Relaxed structures: Pm-3n Nb3Pt(111) on Fm-3m Co(111)

1 cell of Nb3Pt(111) on 9 of Co(111), with [01-1] along [10-1]; the film is strained by +1.8% and +1.8% in the plane and −2.4% along its normal. The learned potential PET-MAD placed the film on the substrate, for up to three pairs of terminations. DFT then relaxed up to 6 Å on each side of the interface, with the rest of the substrate held and the rest of the film rigid, and the same atoms of each slab alone.

The interface (54 Co, 24 Nb and 8 Pt atoms), relaxed in r2SCAN+rVV10:
86
Lattice="7.4294 0 0 -3.7147 6.4341 0 0 0 35.84" pbc="T T F"
Co 1.238 0.715 6.79
Co 3.715 0.715 6.79
Co 6.191 0.715 6.79
Co 0 2.86 6.79
Co 2.477 2.86 6.79
Co 4.953 2.86 6.79
Co -1.238 5.004 6.79
Co 1.238 5.004 6.79
Co 3.715 5.004 6.79
Co 0 1.43 8.812
Co 2.477 1.43 8.812
Co 4.953 1.43 8.812
Co -1.238 3.575 8.812
Co 1.238 3.575 8.812
Co 3.715 3.575 8.812
Co -2.477 5.719 8.812
Co 0 5.719 8.812
Co 2.476 5.719 8.812
Co 0 0 10.834
Co 2.477 0 10.834
Co 4.953 0 10.834
Co -1.238 2.145 10.834
Co 1.238 2.145 10.834
Co 3.715 2.145 10.834
Co -2.477 4.289 10.834
Co 0 4.289 10.834
Co 2.476 4.289 10.834
Co 3.715 0.714 12.836
Co 6.192 0.705 12.846
Co 2.485 2.865 12.847
Co -1.247 5.008 12.845
Co 1.243 0.709 12.852
Co 0 2.859 12.856
Co 4.946 2.858 12.852
Co 1.242 5.011 12.852
Co 3.716 5.004 12.863
Co 4.972 1.408 14.841
Co 2.484 1.457 14.839
Co -0.029 5.71 14.838
Co -0.01 1.41 14.857
Co -1.249 3.591 14.858
Co 1.259 3.576 14.858
Co 3.727 3.592 14.909
Co -2.497 5.72 14.909
Co 2.486 5.699 14.909
Co 2.433 0.078 16.802
Co 1.185 2.131 16.822
Co 3.8 2.145 16.805
Co -1.23 2.195 16.827
Co 0.039 4.252 16.826
Co 1.19 6.355 16.801
Co -2.468 4.322 17.045
Co 3.68 6.428 17.048
Co 2.5 4.265 17.05
Nb 5.488 0.982 18.871
Nb 2.571 2.118 18.872
Nb -0.674 5.458 18.871
Pt -0.014 2.852 19.203
Nb 0.836 0.079 19.783
Nb 4.582 3.502 19.783
Nb 1.958 4.979 19.785
Pt 3.698 0.708 20.941
Nb 6.528 1.239 21.456
Nb 1.823 2.896 21.456
Nb -0.974 4.424 21.454
Pt 3.697 5 22.166
Nb 1.788 0.703 22.898
Nb 4.648 2.367 22.898
Nb 0.944 5.489 22.9
Pt -0.014 2.85 23.656
Nb -1.858 5.001 24.348
Nb 6.476 0.184 24.354
Nb 2.76 3.372 24.355
Pt 3.699 0.706 25.113
Nb 0.958 1.25 25.83
Nb 5.537 2.814 25.829
Nb 0.88 4.492 25.83
Pt 3.696 5 26.405
Nb 5.608 0.608 27.281
Nb 2.829 2.414 27.286
Nb -1.062 5.533 27.281
Pt -0.014 2.849 27.912
Nb 0.741 0.237 28.586
Nb 4.769 3.497 28.588
Nb 1.861 4.824 28.586
Pt 3.698 0.699 29.086

The strained slab of Pm-3n Nb3Pt(111) alone (24 Nb and 8 Pt atoms), relaxed in r2SCAN+rVV10:
32
Lattice="7.4294 0 0 -3.7147 6.4341 0 0 0 24" pbc="T T F"
Nb 5.428 1.048 6.809
Nb 2.544 2.026 6.811
Nb -0.584 5.469 6.814
Pt -0.013 2.848 7.346
Nb 0.982 0.116 8.013
Nb 4.544 3.348 8.014
Nb 1.853 5.088 8.011
Pt 3.7 0.705 8.972
Nb 6.482 1.228 9.483
Nb 1.854 2.857 9.479
Nb -0.961 4.47 9.483
Pt 3.698 4.997 10.262
Nb 1.8 0.703 10.965
Nb 4.641 2.354 10.964
Nb 0.942 5.493 10.965
Pt -0.016 2.849 11.725
Nb 6.474 0.183 12.423
Nb 2.759 3.371 12.424
Nb -1.859 5 12.417
Pt 3.698 0.705 13.182
Nb 0.956 1.249 13.899
Nb 5.536 2.813 13.898
Nb 0.878 4.49 13.899
Pt 3.695 4.998 14.474
Nb -1.063 5.532 15.35
Nb 5.607 0.607 15.35
Nb 2.828 2.413 15.355
Pt -0.016 2.849 15.981
Nb 0.74 0.236 16.655
Nb 4.767 3.496 16.657
Nb 1.86 4.823 16.655
Pt 3.696 0.698 17.155

The interface (54 Co, 24 Nb and 8 Pt atoms), relaxed in r2SCAN+rVV10:
86
Lattice="7.4294 0 0 -3.7147 6.4341 0 0 0 35.84" pbc="T T F"
Co 1.238 0.715 6.84
Co 3.715 0.715 6.84
Co 6.191 0.715 6.84
Co 0 2.86 6.84
Co 2.477 2.86 6.84
Co 4.953 2.86 6.84
Co -1.238 5.004 6.84
Co 1.238 5.004 6.84
Co 3.715 5.004 6.84
Co 0 1.43 8.862
Co 2.477 1.43 8.862
Co 4.953 1.43 8.862
Co -1.238 3.575 8.862
Co 1.238 3.575 8.862
Co 3.715 3.575 8.862
Co -2.477 5.719 8.862
Co 0 5.719 8.862
Co 2.476 5.719 8.862
Co 0 0 10.884
Co 2.477 0 10.884
Co 4.953 0 10.884
Co -1.238 2.145 10.884
Co 1.238 2.145 10.884
Co 3.715 2.145 10.884
Co -2.477 4.289 10.884
Co 0 4.289 10.884
Co 2.476 4.289 10.884
Co 1.238 0.713 12.899
Co 3.715 0.714 12.893
Co 6.191 0.717 12.897
Co 0.001 2.858 12.898
Co 2.475 2.856 12.896
Co 4.952 2.859 12.9
Co -1.235 5.003 12.896
Co 1.24 5.004 12.899
Co 3.715 5.003 12.905
Co 0.006 1.43 14.916
Co 2.487 1.427 14.915
Co 4.947 1.42 14.918
Co -1.238 3.566 14.915
Co 1.235 3.576 14.915
Co 3.694 3.558 14.924
Co -2.452 5.705 14.922
Co -0.002 5.728 14.914
Co 2.476 5.744 14.921
Co 1.288 2.131 16.876
Co 6.159 2.104 16.877
Co 4.91 4.241 16.906
Co -0.017 4.338 16.871
Co 2.46 4.349 16.903
Co -3.653 6.413 16.9
Co 2.492 0.034 16.982
Co 3.736 2.114 16.989
Co 1.202 6.426 16.989
Pt 0.004 2.869 18.86
Nb 6.374 0.139 19.098
Nb 2.906 3.317 19.101
Nb -1.844 5.161 19.098
Pt 3.717 0.72 19.689
Nb 0.929 1.184 20.581
Nb 5.508 2.912 20.577
Nb 0.998 4.521 20.576
Pt 3.715 5.015 21.288
Nb 5.563 0.73 21.96
Nb 2.792 2.322 21.957
Nb -0.92 5.557 21.96
Pt 0.004 2.87 22.728
Nb 4.65 3.403 23.448
Nb 1.851 5.015 23.447
Nb 0.93 0.195 23.45
Pt 3.717 0.725 24.195
Nb 6.488 1.233 24.897
Nb 1.888 2.877 24.89
Nb -0.947 4.505 24.898
Pt 3.716 5.014 25.646
Nb 1.837 0.685 26.393
Nb 4.612 2.368 26.391
Nb 0.981 5.556 26.392
Pt 0.001 2.876 26.884
Nb 6.604 0.235 27.875
Nb 2.701 3.47 27.869
Nb -1.879 4.906 27.871
Pt 3.717 0.722 28.49
Nb 1.132 1.473 29.056
Nb 5.657 2.596 29.05
Nb 0.642 4.551 29.053

The strained slab of Pm-3n Nb3Pt(111) alone (24 Nb and 8 Pt atoms), relaxed in r2SCAN+rVV10:
32
Lattice="7.4294 0 0 -3.7147 6.4341 0 0 0 24" pbc="T T F"
Pt 0.008 2.866 6.81
Nb 6.363 0.013 7.303
Nb 3.021 3.365 7.305
Nb -1.931 5.23 7.299
Pt 3.725 0.719 7.954
Nb 0.891 1.16 8.606
Nb 5.517 2.959 8.605
Nb 1.041 4.487 8.608
Pt 3.72 5.017 9.482
Nb 5.59 0.742 10.061
Nb 2.775 2.336 10.056
Nb -0.917 5.535 10.057
Pt 0.007 2.87 10.804
Nb 4.66 3.38 11.549
Nb 1.837 5.019 11.547
Nb 0.95 0.208 11.553
Pt 3.721 0.724 12.295
Nb 6.492 1.232 12.996
Nb 1.892 2.876 12.989
Nb -0.943 4.504 12.997
Pt 3.72 5.013 13.745
Nb 1.841 0.684 14.492
Nb 4.616 2.367 14.49
Nb 0.985 5.555 14.491
Pt 0.005 2.875 14.983
Nb 6.608 0.234 15.974
Nb 2.705 3.469 15.968
Nb -1.875 4.905 15.97
Pt 3.721 0.722 16.589
Nb 5.661 2.595 17.149
Nb 1.136 1.472 17.155
Nb 0.646 4.55 17.152
